Relaxed structures: Fm-3m LiCl(100) on Fm-3m BaSe(100)

8 cells of LiCl(100) on 5 of BaSe(100), with [010] along [01-3]; the film is strained by +2.8% and +2.8% in the plane and −1.6% along its normal. The learned potential PET-MAD placed the film on the substrate, for up to three pairs of terminations. DFT then relaxed up to 6 Å on each side of the interface, with the rest of the substrate held and the rest of the film rigid, and the same atoms of each slab alone.

The interface (30 Ba, 64 Cl, 64 Li and 30 Se atoms), relaxed in r2SCAN+rVV10:
188
Lattice="4.6734 9.3468 0 -9.3468 4.6734 0 0 0 50.4" pbc="T T F"
Se 0.002 0.005 6.583
Ba -2.334 2.34 6.605
Se -4.672 4.679 6.583
Se 0.002 4.679 6.583
Ba -7.008 7.014 6.605
Ba -2.334 7.014 6.605
Ba 2.339 7.014 6.605
Se -4.672 9.352 6.583
Se 0.002 9.352 6.583
Ba -2.334 11.687 6.605
Ba 0.003 0.005 9.835
Se -2.335 2.343 9.841
Ba -4.67 4.679 9.835
Ba 0.003 4.679 9.835
Se -7.008 7.017 9.841
Se -2.335 7.017 9.841
Se 2.338 7.017 9.841
Ba -4.67 9.352 9.835
Ba 0.003 9.352 9.835
Se -2.335 11.69 9.841
Se 0 0 13.155
Ba -2.337 2.337 13.155
Se -4.673 4.673 13.155
Se 0 4.673 13.155
Ba -7.01 7.01 13.155
Ba -2.337 7.01 13.155
Ba 2.337 7.01 13.155
Se -4.673 9.347 13.155
Se 0 9.347 13.155
Ba -2.337 11.684 13.155
Ba 0 0 16.46
Se -2.337 2.337 16.46
Ba -4.673 4.673 16.46
Ba 0 4.673 16.46
Se -7.01 7.01 16.46
Se -2.337 7.01 16.46
Se 2.337 7.01 16.46
Ba -4.673 9.347 16.46
Ba 0 9.347 16.46
Se -2.337 11.684 16.46
Se 0.006 4.67 19.707
Ba -2.335 2.318 19.76
Se -4.665 4.663 19.804
Ba -7.002 6.995 19.752
Ba -2.344 7.002 19.758
Ba 2.344 7.012 19.764
Se -4.678 9.339 19.795
Se -0.004 9.327 19.797
Ba -2.339 11.678 19.757
Se -4.671 14.015 19.807
Ba -0.002 4.648 22.917
Se -2.271 2.313 23.018
Se -2.34 6.93 23.047
Se -6.982 7.057 23.005
Se -2.352 11.666 22.979
Ba -4.657 4.614 23.079
Ba -9.338 4.679 23.107
Se 2.277 7.006 23.059
Ba -0.014 9.342 23.069
Ba -4.667 9.358 23.07
Li -2.338 6.536 25.617
Li 2.04 7.04 25.649
Li -7.059 7.549 25.555
Cl 0.347 4.432 26.017
Li -1.327 2.483 26.059
Cl -4.652 6.974 26.15
Cl -8.023 5.495 26.215
Cl -0.948 8.432 26.183
Cl 2.499 9.43 26.162
Cl -5.229 10.568 26.16
Cl -3.45 3.645 26.253
Li -5.664 4.701 26.646
Li -3.003 9.637 26.588
Li 0.335 10.675 26.597
Cl -1.915 11.735 26.569
Li -4.106 12.63 26.627
Li 0.287 4.684 28.614
Cl -0.952 2.369 28.704
Cl -2.056 5.9 28.721
Cl 1.457 6.978 28.685
Li 2.592 9.311 28.742
Li -3.155 3.678 28.791
Li -8.018 5.94 28.802
Li -4.462 7.061 28.76
Li -0.82 8.077 28.766
Cl -6.784 8.163 28.785
Li -5.674 10.42 28.788
Cl -5.584 4.737 28.929
Cl -3.262 9.325 28.866
Cl 0.307 10.494 28.903
Li -1.984 11.691 28.941
Cl -4.458 12.855 28.891
Li -0.911 2.347 31.312
Cl -3.248 3.515 31.312
Li -5.584 4.684 31.312
Cl 0.257 4.684 31.312
Cl -7.921 5.852 31.312
Li -2.079 5.852 31.312
Cl -4.416 7.02 31.312
Li 1.426 7.02 31.312
Li -6.753 8.189 31.312
Cl -0.911 8.189 31.312
Li -3.248 9.357 31.312
Cl 2.594 9.357 31.312
Cl -5.584 10.525 31.312
Li 0.257 10.525 31.312
Cl -2.079 11.694 31.312
Li -4.416 12.862 31.312
Cl -0.911 2.347 33.813
Li -3.248 3.515 33.813
Cl -5.584 4.684 33.813
Li 0.257 4.684 33.813
Li -7.921 5.852 33.813
Cl -2.079 5.852 33.813
Li -4.416 7.02 33.813
Cl 1.426 7.02 33.813
Cl -6.753 8.189 33.813
Li -0.911 8.189 33.813
Cl -3.248 9.357 33.813
Li 2.594 9.357 33.813
Li -5.584 10.525 33.813
Cl 0.257 10.525 33.813
Li -2.079 11.694 33.813
Cl -4.416 12.862 33.813
Li -0.911 2.347 36.314
Cl -3.248 3.515 36.314
Li -5.584 4.684 36.314
Cl 0.257 4.684 36.314
Cl -7.921 5.852 36.314
Li -2.079 5.852 36.314
Cl -4.416 7.02 36.314
Li 1.426 7.02 36.314
Li -6.753 8.189 36.314
Cl -0.911 8.189 36.314
Li -3.248 9.357 36.314
Cl 2.594 9.357 36.314
Cl -5.584 10.525 36.314
Li 0.257 10.525 36.314
Cl -2.079 11.694 36.314
Li -4.416 12.862 36.314
Cl -0.911 2.347 38.815
Li -3.248 3.515 38.815
Cl -5.584 4.684 38.815
Li 0.257 4.684 38.815
Li -7.921 5.852 38.815
Cl -2.079 5.852 38.815
Li -4.416 7.02 38.815
Cl 1.426 7.02 38.815
Cl -6.753 8.189 38.815
Li -0.911 8.189 38.815
Cl -3.248 9.357 38.815
Li 2.594 9.357 38.815
Li -5.584 10.525 38.815
Cl 0.257 10.525 38.815
Li -2.079 11.694 38.815
Cl -4.416 12.862 38.815
Cl -3.249 3.512 41.289
Cl 0.256 4.681 41.289
Cl -7.923 5.849 41.289
Cl -4.418 7.018 41.289
Cl -0.912 8.186 41.289
Cl 2.593 9.354 41.289
Cl -5.586 10.523 41.289
Cl -2.081 11.691 41.289
Li -0.898 2.354 41.35
Li -5.571 4.691 41.35
Li -2.066 5.859 41.35
Li 1.439 7.027 41.35
Li -6.739 8.196 41.35
Li -3.234 9.364 41.35
Li 0.271 10.532 41.35
Li -4.403 12.869 41.35
Li -3.244 3.517 43.683
Li 0.262 4.685 43.683
Li -7.917 5.854 43.683
Li -4.412 7.022 43.683
Li -0.907 8.19 43.683
Li 2.598 9.359 43.683
Li -5.58 10.527 43.683
Li -2.075 11.695 43.683
Cl -0.909 2.344 43.858
Cl -5.583 4.681 43.858
Cl -2.078 5.849 43.858
Cl 1.428 7.018 43.858
Cl -6.751 8.186 43.858
Cl -3.246 9.354 43.858
Cl 0.259 10.523 43.858
Cl -4.414 12.859 43.858

The strained slab of Fm-3m LiCl(100) alone (64 Cl and 64 Li atoms), relaxed in r2SCAN+rVV10:
128
Lattice="4.6734 9.3468 0 -9.3468 4.6734 0 0 0 30.72" pbc="T T F"
Cl -3.247 3.503 6.567
Cl 0.257 4.673 6.571
Cl -7.922 5.84 6.563
Cl -4.417 7.01 6.566
Cl -0.91 8.177 6.571
Cl 2.597 9.344 6.569
Cl -5.586 10.513 6.57
Cl -2.077 11.68 6.568
Li -0.912 2.338 6.747
Li -5.575 4.675 6.747
Li -2.067 5.853 6.747
Li -6.748 8.187 6.747
Li -4.412 12.858 6.749
Li 1.432 7.016 6.755
Li -3.249 9.353 6.75
Li 0.258 10.521 6.75
Cl -0.909 2.338 9.135
Li -3.231 3.526 9.067
Cl -5.581 4.676 9.134
Li 0.259 4.677 9.068
Cl -2.078 5.838 9.135
Li -7.917 5.852 9.054
Li -4.415 7.007 9.069
Cl 1.429 7.012 9.137
Cl -6.755 8.177 9.135
Li -0.91 8.192 9.069
Cl -3.247 9.345 9.137
Li 2.601 9.353 9.07
Li -5.586 10.522 9.071
Cl 0.259 10.516 9.136
Li -2.076 11.688 9.069
Cl -4.412 12.854 9.136
Li -0.909 2.34 11.611
Cl -3.246 3.508 11.611
Li -5.582 4.676 11.611
Cl 0.259 4.676 11.611
Cl -7.919 5.844 11.611
Li -2.077 5.844 11.611
Cl -4.414 7.013 11.611
Li 1.428 7.013 11.611
Li -6.751 8.181 11.611
Cl -0.909 8.181 11.611
Li -3.246 9.35 11.611
Cl 2.596 9.35 11.611
Cl -5.582 10.518 11.611
Li 0.259 10.518 11.611
Cl -2.078 11.686 11.611
Li -4.414 12.855 11.611
Cl -0.909 2.34 14.112
Li -3.246 3.508 14.112
Cl -5.582 4.676 14.112
Li 0.259 4.676 14.112
Li -7.919 5.844 14.112
Cl -2.077 5.844 14.112
Li -4.414 7.013 14.112
Cl 1.428 7.013 14.112
Cl -6.751 8.181 14.112
Li -0.909 8.181 14.112
Cl -3.246 9.35 14.112
Li 2.596 9.35 14.112
Li -5.582 10.518 14.112
Cl 0.259 10.518 14.112
Li -2.078 11.686 14.112
Cl -4.414 12.855 14.112
Li -0.909 2.34 16.613
Cl -3.246 3.508 16.613
Li -5.582 4.676 16.613
Cl 0.259 4.676 16.613
Cl -7.919 5.844 16.613
Li -2.077 5.844 16.613
Cl -4.414 7.013 16.613
Li 1.428 7.013 16.613
Li -6.751 8.181 16.613
Cl -0.909 8.181 16.613
Li -3.246 9.35 16.613
Cl 2.596 9.35 16.613
Cl -5.582 10.518 16.613
Li 0.259 10.518 16.613
Cl -2.078 11.686 16.613
Li -4.414 12.855 16.613
Cl -0.909 2.34 19.114
Li -3.246 3.508 19.114
Cl -5.582 4.676 19.114
Li 0.259 4.676 19.114
Li -7.919 5.844 19.114
Cl -2.077 5.844 19.114
Li -4.414 7.013 19.114
Cl 1.428 7.013 19.114
Cl -6.751 8.181 19.114
Li -0.909 8.181 19.114
Cl -3.246 9.35 19.114
Li 2.596 9.35 19.114
Li -5.582 10.518 19.114
Cl 0.259 10.518 19.114
Li -2.078 11.686 19.114
Cl -4.414 12.855 19.114
Li -0.896 2.346 21.649
Cl -3.247 3.505 21.588
Li -5.569 4.683 21.649
Cl 0.258 4.673 21.588
Cl -7.921 5.842 21.588
Li -2.064 5.851 21.649
Cl -4.416 7.01 21.588
Li 1.441 7.02 21.649
Li -6.737 8.188 21.649
Cl -0.911 8.178 21.588
Cl 2.594 9.347 21.588
Li -3.232 9.356 21.649
Cl -5.584 10.515 21.588
Li 0.273 10.525 21.649
Cl -2.079 11.683 21.588
Li -4.401 12.862 21.649
Li -3.242 3.509 23.982
Li 0.263 4.678 23.982
Li -7.915 5.846 23.982
Li -4.41 7.014 23.982
Li -0.905 8.183 23.982
Li 2.6 9.351 23.982
Li -5.578 10.52 23.982
Li -2.073 11.688 23.982
Cl -0.907 2.337 24.157
Cl -5.581 4.673 24.157
Cl -2.076 5.842 24.157
Cl 1.429 7.01 24.157
Cl -6.749 8.178 24.157
Cl -3.244 9.347 24.157
Cl 0.261 10.515 24.157
Cl -4.412 12.852 24.157
